Relaxed structures from a DFT study of one Fe atom on free-standing monolayer 1H-WS2 with two S vacancies, one in each face and as close as they can be

They can include metastable forms and reference structures, such as a clean host or a free molecule. Learned potentials proposed many of the starting structures, and made any amorphous part.

A slab (FeS52W27), relaxed in r2SCAN+rVV10:
80
Lattice="14.2655 8.2362 0 -14.2655 8.2362 0 0 0 17" pbc="T T F"
S -4.745 2.738 6.794
S -1.546 2.683 6.78
S 1.535 2.671 6.794
S 4.738 2.736 6.797
S -6.344 5.492 6.795
S -3.164 5.472 6.795
S -0.003 5.473 6.797
S 3.159 5.466 6.797
S 6.341 5.489 6.799
S 9.532 5.504 6.803
S -11.183 8.23 6.792
S -7.952 8.24 6.797
S -4.758 8.238 6.798
S -1.587 8.236 6.796
S 1.583 8.233 6.796
S 4.754 8.233 6.798
S 7.947 8.237 6.796
S 11.178 8.24 6.792
S -6.341 10.984 6.799
S -3.158 11.002 6.796
S -0.002 10.995 6.794
S 3.156 10.997 6.795
S 6.338 10.98 6.795
S 4.74 13.733 6.795
S -1.54 13.8 6.795
S 1.551 13.794 6.779
W -1.476 0.874 8.354
W -3.154 3.633 8.354
W -0.009 3.627 8.358
W 3.146 3.628 8.357
W -6.338 3.658 8.356
W 6.333 3.657 8.36
W -7.937 6.408 8.357
W -4.752 6.399 8.357
W -1.585 6.397 8.357
W 1.58 6.394 8.357
W 4.747 6.396 8.359
W 7.936 6.41 8.36
W 11.135 6.431 8.359
W -12.802 9.076 8.364
W -9.551 9.147 8.357
W 6.349 9.148 8.357
W -6.353 9.151 8.358
W -3.168 9.162 8.357
W -0.001 9.156 8.357
W 3.165 9.158 8.357
W 9.542 9.152 8.356
W -4.747 11.905 8.36
W -1.569 11.926 8.357
W 1.569 11.926 8.354
W 4.747 11.902 8.356
W 3.139 14.651 8.358
W 0.023 14.763 8.356
S -4.747 2.741 9.914
S -1.553 2.671 9.925
S 1.537 2.659 9.921
S 4.739 2.736 9.917
S -6.343 5.491 9.917
S -3.165 5.471 9.917
S -0.004 5.475 9.918
S 3.158 5.467 9.918
S 6.341 5.49 9.919
S 9.531 5.504 9.917
S -11.192 8.236 9.922
S -7.952 8.239 9.918
S -4.757 8.237 9.916
S -1.587 8.236 9.917
S 1.583 8.234 9.917
S 4.754 8.235 9.916
S 7.947 8.24 9.919
S 11.185 8.255 9.92
S -6.341 10.983 9.919
S -3.156 11 9.919
S 0.001 10.993 9.915
S 3.155 10.997 9.916
S 6.338 10.981 9.917
S 4.741 13.732 9.918
S -1.524 13.8 9.919
S 1.538 13.795 9.925
Fe -14.257 8.239 10.221
